Relaxed structures: P4/mcc NbTe4(111) on P63/mmc MoS2(0001)

1 cell of NbTe4(111) on 9 of MoS2(0001), with [10-1] along [11-20]; the film is strained by +2.8% and −0.7% in the plane and −0.6% along its normal. The learned potential PET-MAD placed the film on the substrate, for up to three pairs of terminations. DFT then relaxed up to 6 Å on each side of the interface, with the rest of the substrate held and the rest of the film rigid, and the same atoms of each slab alone.

The interface (36 Mo, 6 Nb, 72 S and 24 Te atoms), relaxed in r2SCAN+rVV10:
138
Lattice="9.5243 0 0 -4.7622 8.2483 0 0 0 50.4" pbc="T T F"
S 1.586 0.918 7.371
S 4.761 0.918 7.371
S 7.936 0.918 7.371
S -0.001 3.667 7.371
S 3.174 3.667 7.371
S 6.348 3.667 7.371
S -1.589 6.417 7.371
S 1.586 6.417 7.371
S 4.761 6.417 7.371
Mo -0.002 1.833 8.926
Mo 3.173 1.833 8.926
Mo 6.347 1.833 8.926
Mo -1.59 4.583 8.926
Mo 1.585 4.583 8.926
Mo 4.76 4.583 8.926
Mo -3.177 7.332 8.926
Mo -0.002 7.332 8.926
Mo 3.173 7.332 8.926
S 1.585 0.918 10.482
S 4.76 0.918 10.482
S 7.935 0.918 10.482
S -0.002 3.668 10.482
S 3.173 3.668 10.482
S 6.348 3.668 10.482
S -1.589 6.417 10.482
S 1.585 6.417 10.482
S 4.76 6.417 10.482
S 0 1.833 13.532
S 3.175 1.833 13.532
S 6.349 1.833 13.532
S -1.587 4.582 13.532
S 1.587 4.582 13.532
S 4.762 4.582 13.532
S -3.175 7.332 13.532
S 0 7.332 13.532
S 3.175 7.332 13.532
Mo 1.587 0.916 15.088
Mo 4.762 0.916 15.088
Mo 7.937 0.916 15.088
Mo 0 3.666 15.088
Mo 3.175 3.666 15.088
Mo 6.349 3.666 15.088
Mo -1.587 6.415 15.088
Mo 1.587 6.415 15.088
Mo 4.762 6.415 15.088
S 0 1.833 16.643
S 3.175 1.833 16.643
S 6.349 1.833 16.643
S -1.587 4.582 16.643
S 1.587 4.582 16.643
S 4.762 4.582 16.643
S -3.175 7.332 16.643
S 0 7.332 16.643
S 3.175 7.332 16.643
S 1.587 0.916 19.733
S 4.762 0.916 19.733
S 7.937 0.916 19.733
S 0 3.666 19.733
S 3.175 3.666 19.733
S 6.349 3.666 19.733
S -1.587 6.415 19.733
S 1.587 6.415 19.733
S 4.762 6.415 19.733
Mo 0 1.833 21.289
Mo 3.175 1.833 21.289
Mo 6.349 1.833 21.289
Mo -1.587 4.582 21.289
Mo 1.587 4.582 21.289
Mo 4.762 4.582 21.289
Mo -3.175 7.332 21.289
Mo 0 7.332 21.289
Mo 3.175 7.332 21.289
S 1.587 0.916 22.844
S 4.762 0.916 22.844
S 7.937 0.916 22.844
S 0 3.666 22.844
S 3.175 3.666 22.844
S 6.349 3.666 22.844
S -1.587 6.415 22.844
S 1.587 6.415 22.844
S 4.762 6.415 22.844
S -0.006 1.829 25.913
S 3.176 1.833 25.921
S 6.344 1.83 25.923
S -1.594 4.572 25.907
S 1.592 4.578 25.917
S 4.757 4.575 25.922
S -3.181 7.329 25.905
S 0.003 7.334 25.91
S 3.17 7.33 25.916
Mo 1.585 0.915 27.465
Mo 4.759 0.912 27.478
Mo 7.932 0.913 27.475
Mo -0.002 3.667 27.463
Mo 3.173 3.662 27.482
Mo 6.346 3.663 27.477
Mo -1.585 6.407 27.451
Mo 1.583 6.41 27.469
Mo 4.757 6.41 27.468
S -0.003 1.843 29.015
S 3.168 1.824 29.036
S 6.347 1.831 29.036
S -1.586 4.583 29.023
S 1.581 4.58 29.033
S 4.761 4.583 29.038
S -3.163 7.321 28.995
S -0.01 7.32 29.021
S 3.165 7.322 29.025
Te 0.312 0.002 31.909
Te 0.628 8.13 32.504
Te -2.799 6.224 32.653
Te 4.378 2.764 32.996
Nb 2.694 0.628 33.302
Te 3.112 5.458 33.656
Te 0.654 2.208 34.278
Nb 4.932 7.51 34.651
Te 6.979 0.314 34.828
Te -0.191 5.589 35.739
Te -1.95 8.084 35.828
Te 5.275 5.11 36.226
Nb 2.621 6.195 36.372
Te 1.836 3.379 36.666
Te 4.321 8.164 37.383
Te 7.647 2.538 37.588
Te 0.52 7.421 38.158
Nb -0.097 4.567 38.468
Te -2.754 5.642 38.742
Te 4.362 2.745 39.032
Te 2.673 5.152 39.238
Te 0.208 2.18 40.058
Nb 7.032 3.231 40.28
Te 6.495 0.249 40.574
Te -0.66 5.293 41.179
Nb 4.489 1.9 41.55
Te -1.948 8.011 41.894
Te 5.252 4.546 42.238
Te 1.849 2.559 42.389
Te 6.818 2.485 43.078

The strained slab of P4/mcc NbTe4(111) alone (6 Nb and 24 Te atoms), relaxed in r2SCAN+rVV10:
30
Lattice="9.5243 0 0 -4.7622 8.2483 0 0 0 25.6" pbc="T T F"
Te 0.424 0.021 7.144
Te 0.666 8.155 7.878
Te -2.726 6.264 7.999
Te 4.44 2.803 8.391
Nb 2.749 0.674 8.648
Te 3.179 5.491 9.005
Te 0.719 2.248 9.624
Nb 5.003 7.554 9.942
Te 7.055 0.362 10.152
Te -0.119 5.65 11.081
Te -1.9 8.12 11.172
Te 5.351 5.172 11.562
Nb 2.702 6.254 11.708
Te 1.91 3.435 12.012
Te 4.398 8.227 12.69
Te 7.727 2.608 12.927
Te 0.6 7.491 13.498
Nb -0.017 4.637 13.807
Te -2.674 5.712 14.081
Te 4.442 2.815 14.371
Te 2.753 5.221 14.578
Te 0.287 2.249 15.398
Nb 7.111 3.301 15.62
Te 6.575 0.319 15.914
Te -0.58 5.363 16.519
Nb 4.569 1.97 16.89
Te -1.868 8.081 17.234
Te 5.332 4.615 17.578
Te 1.928 2.629 17.729
Te 6.898 2.554 18.418
